Relaxed structures from a DFT study of Pt on Ti's site at the stacking fault on (001) in TiSi2 (Fddd)

They can include metastable forms and reference structures, such as a clean host or a free molecule. Learned potentials proposed many of the starting structures, and made any amorphous part.

A guest at one site (PtSi72Ti35), relaxed in r2SCAN:
108
Lattice="7.1151 4.1322 0 -7.1573 4.1322 0 -1.1788 -2.0661 25.6527" pbc="T T T"
Si 1.16 0.672 1.023
Ti -1.199 2.067 1.026
Ti 3.558 2.066 1.025
Si -3.561 3.457 1.023
Si 1.199 3.458 1.023
Si 5.955 3.457 1.023
Si -1.241 4.806 1.023
Si 3.516 4.807 1.022
Ti 1.157 6.199 1.023
Si 0.018 1.389 3.157
Si -2.419 2.739 3.158
Si 2.34 2.74 3.157
Ti -4.779 4.131 3.157
Ti -0.023 4.13 3.156
Ti 4.735 4.131 3.154
Si -2.381 5.524 3.158
Si 2.376 5.525 3.157
Si -0.06 6.871 3.157
Ti 0.001 -0.001 5.29
Si -2.359 1.389 5.287
Si 2.398 1.39 5.289
Si -4.798 2.737 5.288
Si -0.039 2.738 5.288
Si 4.716 2.738 5.286
Ti -2.399 4.132 5.291
Ti 2.359 4.131 5.289
Si -0.001 5.52 5.286
Si -1.233 0.676 7.425
Ti -3.578 2.061 7.41
Ti 1.178 2.063 7.411
Si -5.923 3.453 7.424
Si -1.166 3.457 7.424
Si 3.593 3.452 7.425
Si -3.632 4.806 7.425
Si 1.128 4.809 7.424
Ti -1.22 6.199 7.409
Si 1.154 0.679 9.553
Ti -1.189 2.074 9.578
Ti 3.554 2.056 9.58
Si -3.551 3.436 9.559
Si 1.212 3.45 9.552
Si 5.968 3.45 9.563
Si -1.243 4.823 9.558
Si 3.51 4.807 9.564
Ti 1.162 6.197 9.581
Si 0.002 1.266 11.695
Si -2.414 2.766 11.699
Si 2.358 2.864 11.696
Ti -4.784 4.116 11.691
Ti -0.01 4.142 11.689
Ti 4.739 4.128 11.71
Si 2.365 5.429 11.709
Si -2.379 5.494 11.698
Si -0.046 6.964 11.707
Si -1.237 3.47 13.831
Si -3.564 4.799 13.83
Si -1.275 0.673 13.876
Ti -3.588 2.069 13.882
Pt 1.176 2.069 13.866
Si -5.945 3.295 13.869
Si 3.629 3.464 13.879
Si 1.142 4.971 13.866
Ti -1.214 6.203 13.881
Ti -0.017 0.001 16.002
Si -2.333 1.396 16.008
Si 2.472 1.406 16.009
Si -0.119 2.733 16.011
Si 4.686 2.743 16.007
Si -4.811 2.769 16.013
Ti -2.402 4.133 15.966
Ti 2.37 4.133 16.003
Si 0.008 5.501 16.01
Ti -2.38 0.001 18.145
Si -4.724 1.394 18.149
Si -7.195 2.742 18.149
Si -2.436 2.748 18.144
Si -2.367 5.521 18.142
Si 0.043 1.392 18.154
Si 2.312 2.741 18.154
Ti -4.789 4.136 18.155
Ti -0.011 4.134 18.156
Si -1.163 -0.671 20.279
Si -3.595 0.676 20.279
Si 1.158 0.672 20.29
Ti -5.959 2.067 20.271
Ti -1.203 2.067 20.277
Ti 3.558 2.066 20.278
Si -3.56 3.464 20.279
Si 1.198 3.464 20.29
Si -1.241 4.804 20.279
Si -1.217 0.677 22.41
Ti -3.576 2.068 22.412
Ti 1.18 2.068 22.419
Si -5.94 3.457 22.41
Si -1.178 3.46 22.411
Si 3.573 3.457 22.411
Si -3.622 4.807 22.412
Si 1.137 4.809 22.41
Ti -1.224 6.199 22.411
Ti -0.002 0 24.541
Si -2.359 1.393 24.545
Si 2.397 1.391 24.546
Si -4.796 2.74 24.545
Si -0.041 2.741 24.545
Si 4.717 2.741 24.545
Ti -2.4 4.132 24.544
Ti 2.356 4.132 24.541
Si -0.005 5.526 24.545

A guest at one site (PtSi72Ti35), relaxed in r2SCAN:
108
Lattice="7.1151 4.1322 0 -7.1573 4.1322 0 -1.1788 -2.0661 25.6527" pbc="T T T"
Si 1.162 0.674 1.022
Ti -1.199 2.066 1.022
Ti 3.559 2.067 1.022
Si -3.56 3.454 1.022
Si 1.197 3.456 1.021
Si 5.955 3.457 1.021
Si -1.239 4.808 1.021
Si 3.518 4.807 1.021
Ti 1.158 6.198 1.024
Ti -0.021 4.132 3.15
Si 0.018 1.391 3.154
Si -2.416 2.742 3.154
Si 2.341 2.739 3.154
Ti -4.78 4.13 3.151
Ti 4.736 4.13 3.151
Si -2.382 5.523 3.154
Si 2.375 5.522 3.155
Si -0.059 6.872 3.155
Ti 0.001 0.001 5.283
Si -2.36 1.388 5.284
Si 2.398 1.388 5.282
Si -4.795 2.74 5.283
Si -0.042 2.74 5.282
Si 4.718 2.74 5.283
Ti -2.399 4.132 5.286
Ti 2.358 4.131 5.285
Si -0.002 5.519 5.282
Si -1.23 0.673 7.417
Ti -3.579 2.064 7.405
Ti 1.178 2.066 7.401
Si -5.927 3.456 7.417
Si -1.167 3.456 7.42
Si 3.59 3.456 7.42
Si -3.633 4.805 7.421
Si 1.127 4.804 7.418
Ti -1.221 6.195 7.403
Si 1.15 0.687 9.55
Ti -1.198 2.065 9.572
Ti 3.559 2.065 9.58
Si -3.552 3.438 9.559
Si 1.206 3.438 9.56
Si 5.965 3.441 9.55
Si -1.246 4.82 9.56
Si 3.51 4.82 9.559
Ti 1.157 6.196 9.57
Si 0.025 1.31 11.7
Si -2.42 2.795 11.708
Si 2.336 2.798 11.708
Ti -4.785 4.138 11.691
Ti -0.02 4.131 11.701
Ti 4.744 4.123 11.691
Si -2.378 5.466 11.708
Si 2.378 5.468 11.709
Si -0.064 6.954 11.697
Si -1.222 0.806 13.849
Ti -3.579 2.07 13.913
Ti 1.17 2.082 13.884
Si -5.938 3.329 13.852
Si -1.193 3.38 13.857
Si 3.585 3.402 13.857
Si -3.63 4.865 13.855
Si 1.148 4.888 13.856
Ti -1.216 6.187 13.882
Pt -0.001 -0.001 16.022
Si -2.428 1.392 16.036
Si 2.493 1.43 16.002
Si -4.735 2.744 16.036
Si 4.618 2.707 16.003
Si -0.039 2.847 15.989
Ti -2.408 4.137 16
Ti 2.36 4.129 16
Si -0.008 5.423 15.989
Si 0.073 1.45 18.145
Si -7.232 2.685 18.146
Ti -0.02 4.134 18.145
Ti -2.382 -0.015 18.162
Si -4.743 1.385 18.156
Si -2.415 2.75 18.156
Si 2.299 2.718 18.153
Ti -4.774 4.152 18.162
Si -2.341 5.55 18.153
Si -1.15 -0.662 20.29
Si -3.598 0.676 20.292
Si 1.151 0.666 20.288
Ti -5.951 2.076 20.27
Ti -1.207 2.058 20.271
Ti 3.557 2.066 20.27
Si -3.559 3.461 20.292
Si 1.2 3.465 20.285
Si -1.241 4.804 20.284
Si -1.225 0.677 22.42
Ti -3.577 2.067 22.414
Ti 1.181 2.068 22.413
Si -5.931 3.457 22.42
Si -1.176 3.455 22.411
Si 3.58 3.457 22.411
Si -3.621 4.809 22.411
Si 1.134 4.811 22.411
Ti -1.22 6.199 22.414
Ti 0 -0.001 24.547
Si -2.361 1.393 24.546
Si 2.396 1.392 24.546
Si -4.796 2.74 24.545
Si -0.038 2.739 24.546
Si 4.72 2.741 24.546
Ti -2.399 4.133 24.541
Ti 2.357 4.131 24.541
Si -0.001 5.527 24.546

A guest at one site (PtSi72Ti35), relaxed in r2SCAN:
108
Lattice="7.1151 4.1322 0 -7.1573 4.1322 0 -1.1788 -2.0661 25.6527" pbc="T T T"
Si 1.162 0.676 1.022
Ti -1.198 2.066 1.023
Ti 3.558 2.066 1.029
Si -3.561 3.455 1.022
Si 1.199 3.455 1.022
Si 5.953 3.455 1.022
Si -1.243 4.808 1.023
Si 3.517 4.808 1.022
Ti 1.156 6.197 1.023
Ti 4.735 4.131 3.15
Si 0.018 1.391 3.155
Si -2.415 2.74 3.156
Si 2.34 2.741 3.155
Ti -4.78 4.131 3.151
Ti -0.022 4.13 3.152
Si -2.384 5.522 3.155
Si 2.372 5.524 3.155
Si -0.059 6.873 3.155
Ti 0 -0.001 5.285
Si -2.362 1.388 5.283
Si 2.397 1.388 5.284
Si -4.797 2.739 5.283
Si -0.039 2.741 5.284
Si 4.717 2.742 5.283
Ti -2.4 4.132 5.284
Ti 2.357 4.132 5.283
Si -0.003 5.52 5.283
Si -1.232 0.672 7.42
Ti -3.579 2.065 7.404
Ti 1.178 2.064 7.404
Si -5.925 3.457 7.419
Si -1.169 3.458 7.419
Si 3.589 3.458 7.419
Si -3.631 4.805 7.419
Si 1.128 4.804 7.419
Ti -1.222 6.197 7.402
Si 1.152 0.687 9.56
Ti -1.198 2.066 9.57
Ti 3.557 2.067 9.57
Si -3.55 3.442 9.56
Si 1.207 3.439 9.557
Si 5.966 3.439 9.558
Si -1.252 4.821 9.558
Si 3.51 4.821 9.558
Ti 1.16 6.197 9.571
Si 0.019 1.33 11.71
Si -2.417 2.801 11.708
Si 2.337 2.802 11.714
Ti -4.778 4.13 11.69
Ti -0.018 4.134 11.686
Ti 4.735 4.129 11.687
Si -2.379 5.466 11.711
Si 2.379 5.462 11.714
Si -0.062 6.93 11.71
Si -1.216 0.734 13.854
Ti -3.572 2.081 13.889
Ti 1.171 2.055 13.89
Si -5.949 3.392 13.852
Si -1.186 3.399 13.853
Si 3.561 3.389 13.865
Si -3.608 4.877 13.85
Si 1.153 4.875 13.863
Ti -1.222 6.201 13.893
Ti -0.007 -0.009 15.998
Si -2.369 1.359 15.997
Si 2.464 1.43 15.994
Si -4.864 2.705 15.994
Si 4.681 2.73 16.008
Si -0.034 2.78 15.997
Ti -2.395 4.143 15.998
Ti 2.355 4.133 16.04
Si 0.033 5.538 16.006
Si -0.038 1.426 18.112
Si -2.359 2.712 18.112
Ti -2.374 -0.006 18.164
Si -4.739 1.318 18.183
Si -7.276 2.691 18.151
Si 2.341 2.816 18.183
Pt -4.78 4.133 18.151
Ti -0.021 4.143 18.164
Si -2.28 5.577 18.15
Ti -1.201 2.065 20.248
Si -1.12 -0.661 20.288
Si -3.578 0.684 20.293
Si 1.088 0.657 20.28
Ti -5.97 2.071 20.287
Ti 3.571 2.06 20.287
Si -3.487 3.479 20.28
Si 1.18 3.45 20.294
Si -1.279 4.797 20.286
Si -1.227 0.678 22.412
Ti -3.59 2.065 22.406
Ti 1.193 2.069 22.407
Si -5.921 3.462 22.42
Si -1.173 3.456 22.411
Si 3.58 3.456 22.424
Si -3.635 4.803 22.421
Si 1.134 4.809 22.424
Ti -1.22 6.198 22.405
Ti -0.002 -0.001 24.542
Si -2.359 1.398 24.544
Si -0.04 2.733 24.543
Si 4.721 2.738 24.546
Ti -2.399 4.131 24.542
Ti 2.357 4.131 24.541
Si -0.005 5.527 24.546
Si 2.398 1.399 24.555
Si -4.798 2.733 24.554

A guest at one site (PtSi72Ti35), relaxed in r2SCAN:
108
Lattice="7.1151 4.1322 0 -7.1573 4.1322 0 -1.1788 -2.0661 25.6527" pbc="T T T"
Si 1.154 0.678 1.032
Ti -1.2 2.066 1.012
Ti 3.546 2.063 1.017
Si -3.556 3.453 1.033
Si 1.214 3.459 1.029
Si 5.963 3.453 1.022
Si -1.25 4.81 1.022
Si 3.502 4.803 1.029
Ti 1.171 6.202 1.018
Ti -4.78 4.13 3.148
Ti -0.023 4.13 3.149
Ti 4.736 4.13 3.15
Si 0.014 1.394 3.154
Si -2.416 2.737 3.154
Si 2.339 2.733 3.163
Si -2.385 5.529 3.154
Si 2.375 5.529 3.164
Si -0.058 6.865 3.153
Ti -0.002 -0.002 5.282
Si -2.361 1.385 5.283
Si 2.398 1.385 5.282
Si -4.798 2.742 5.282
Si -0.038 2.743 5.282
Si 4.714 2.741 5.283
Ti -2.398 4.131 5.283
Ti 2.359 4.131 5.289
Si 0 5.518 5.283
Si -1.231 0.671 7.417
Ti -3.579 2.063 7.399
Ti 1.178 2.064 7.398
Si -5.929 3.457 7.417
Si -1.168 3.456 7.418
Si 3.589 3.455 7.418
Si -3.629 4.804 7.418
Si 1.126 4.805 7.417
Ti -1.222 6.195 7.401
Si 1.151 0.687 9.555
Ti -1.198 2.063 9.567
Ti 3.56 2.064 9.566
Si -3.551 3.437 9.556
Si 1.207 3.436 9.555
Si 5.967 3.437 9.555
Si -1.247 4.822 9.556
Si 3.511 4.822 9.556
Ti 1.159 6.198 9.565
Si 0.018 1.328 11.707
Si -2.416 2.799 11.706
Si 2.343 2.801 11.705
Ti -4.778 4.13 11.684
Ti -0.019 4.129 11.684
Ti 4.738 4.13 11.683
Si -2.381 5.464 11.707
Si 2.374 5.463 11.708
Si -0.056 6.932 11.706
Si -1.214 0.739 13.858
Ti -3.581 2.067 13.885
Ti 1.178 2.069 13.88
Si -5.943 3.397 13.859
Si -1.186 3.395 13.86
Si 3.57 3.395 13.858
Si -3.617 4.871 13.858
Si 1.141 4.871 13.858
Ti -1.221 6.202 13.884
Ti -0.003 0 16.001
Si -2.35 1.373 16.011
Si 2.411 1.371 16.002
Si -4.818 2.763 16.013
Si -0.054 2.767 16.003
Si 4.705 2.765 16.011
Ti -2.402 4.135 16.003
Ti 2.358 4.136 16.001
Si 0.016 5.51 16.013
Si 0.045 1.408 18.144
Si -2.431 2.736 18.138
Si 2.313 2.73 18.143
Si -2.37 5.533 18.137
Ti -2.378 0.003 18.179
Si -4.729 1.404 18.151
Si -7.186 2.732 18.15
Ti -4.768 4.146 18.177
Ti -0.031 4.124 18.177
Si -1.127 -0.649 20.281
Si 1.105 0.623 20.286
Si -3.629 0.654 20.281
Ti -5.958 2.068 20.319
Ti -1.204 2.053 20.279
Ti 3.56 2.081 20.28
Si -3.57 3.446 20.275
Si 1.253 3.513 20.286
Si -1.229 4.826 20.274
Si -1.309 0.623 22.415
Ti -3.574 2.064 22.418
Pt 1.178 2.068 22.427
Si -5.943 3.385 22.449
Si -1.248 3.493 22.38
Si 3.667 3.511 22.415
Si -3.55 4.776 22.379
Si 1.145 4.882 22.449
Ti -1.222 6.205 22.418
Ti -0.015 0.003 24.548
Si 2.472 1.409 24.548
Si -0.116 2.724 24.548
Si 4.682 2.727 24.55
Ti -2.402 4.131 24.511
Ti 2.371 4.128 24.549
Si -2.325 1.407 24.551
Si -4.781 2.745 24.557
Si -0.018 5.519 24.557

A guest at one site (PtSi72Ti35), relaxed in r2SCAN:
108
Lattice="7.1151 4.1322 0 -7.1573 4.1322 0 -1.1788 -2.0661 25.6527" pbc="T T T"
Si 1.109 0.618 1.024
Ti -1.204 2.051 1.029
Ti 3.564 2.081 1.03
Si -3.572 3.444 1.033
Si 1.249 3.514 1.024
Si 5.985 3.479 1.026
Si -1.228 4.818 1.033
Si 3.487 4.784 1.026
Ti 1.158 6.198 0.992
Ti -4.771 4.14 3.143
Ti -0.03 4.122 3.144
Ti 4.735 4.13 3.137
Si 0.026 1.403 3.162
Si -2.417 2.735 3.166
Si 2.332 2.726 3.161
Si -2.383 5.528 3.166
Si 2.375 5.533 3.155
Si -0.061 6.863 3.155
Ti 0 -0.002 5.283
Si -2.358 1.382 5.281
Si 2.404 1.384 5.291
Si -4.804 2.743 5.282
Si -0.047 2.743 5.291
Si 4.715 2.744 5.281
Ti -2.399 4.131 5.282
Ti 2.358 4.132 5.282
Si 0.004 5.516 5.282
Si -1.228 0.672 7.419
Ti -3.579 2.063 7.399
Ti 1.178 2.063 7.404
Si -5.925 3.46 7.42
Si -1.17 3.458 7.419
Si 3.585 3.457 7.418
Si -3.63 4.803 7.419
Si 1.127 4.801 7.419
Ti -1.22 6.197 7.399
Si 1.154 0.69 9.557
Ti -1.198 2.063 9.565
Ti 3.559 2.066 9.566
Si -3.554 3.433 9.557
Si 1.208 3.438 9.556
Si 5.964 3.437 9.556
Si -1.244 4.825 9.556
Si 3.509 4.821 9.556
Ti 1.16 6.196 9.568
Si 0.019 1.332 11.708
Si -2.414 2.799 11.706
Si 2.342 2.801 11.708
Ti -4.777 4.129 11.682
Ti -0.019 4.132 11.681
Ti 4.737 4.129 11.682
Si -2.383 5.463 11.708
Si 2.375 5.46 11.709
Si -0.058 6.933 11.707
Si -1.217 0.739 13.857
Ti -3.58 2.069 13.883
Ti 1.177 2.069 13.886
Si -5.942 3.398 13.86
Si -1.185 3.397 13.858
Si 3.573 3.399 13.86
Si -3.618 4.868 13.858
Si 1.141 4.867 13.858
Ti -1.223 6.201 13.885
Ti -0.003 0.002 15.994
Si -2.349 1.376 16.01
Si 2.402 1.374 16.011
Si -4.809 2.764 16.01
Si -0.052 2.763 16.01
Si 4.71 2.765 16.01
Ti -2.403 4.133 16
Ti 2.357 4.134 16
Si 0.005 5.507 16.01
Si 0.034 1.403 18.14
Si -7.192 2.734 18.139
Si -2.432 2.733 18.15
Si 2.328 2.737 18.149
Si -2.37 5.531 18.149
Ti -2.379 0.003 18.168
Si -4.726 1.402 18.15
Ti -4.778 4.135 18.169
Ti -0.021 4.135 18.169
Si -1.143 -0.671 20.278
Si -3.607 0.683 20.287
Si 1.142 0.677 20.278
Ti -5.972 2.064 20.291
Ti -1.188 2.069 20.293
Ti 3.558 2.068 20.297
Si -3.55 3.453 20.286
Si 1.205 3.455 20.275
Si -1.246 4.814 20.274
Si -1.294 0.659 22.413
Ti 1.195 2.064 22.414
Si -5.862 3.475 22.413
Si -1.199 3.454 22.402
Si 3.612 3.473 22.411
Si -3.654 4.793 22.409
Si 1.157 4.813 22.402
Ti -1.235 6.204 22.413
Ti -3.577 2.069 22.451
Pt 0.001 -0.001 24.548
Si 2.488 1.444 24.546
Si 4.628 2.689 24.546
Si -0.035 2.816 24.512
Ti -2.403 4.135 24.545
Ti 2.359 4.128 24.544
Si -0.008 5.45 24.513
Si -2.428 1.423 24.581
Si -4.729 2.709 24.58
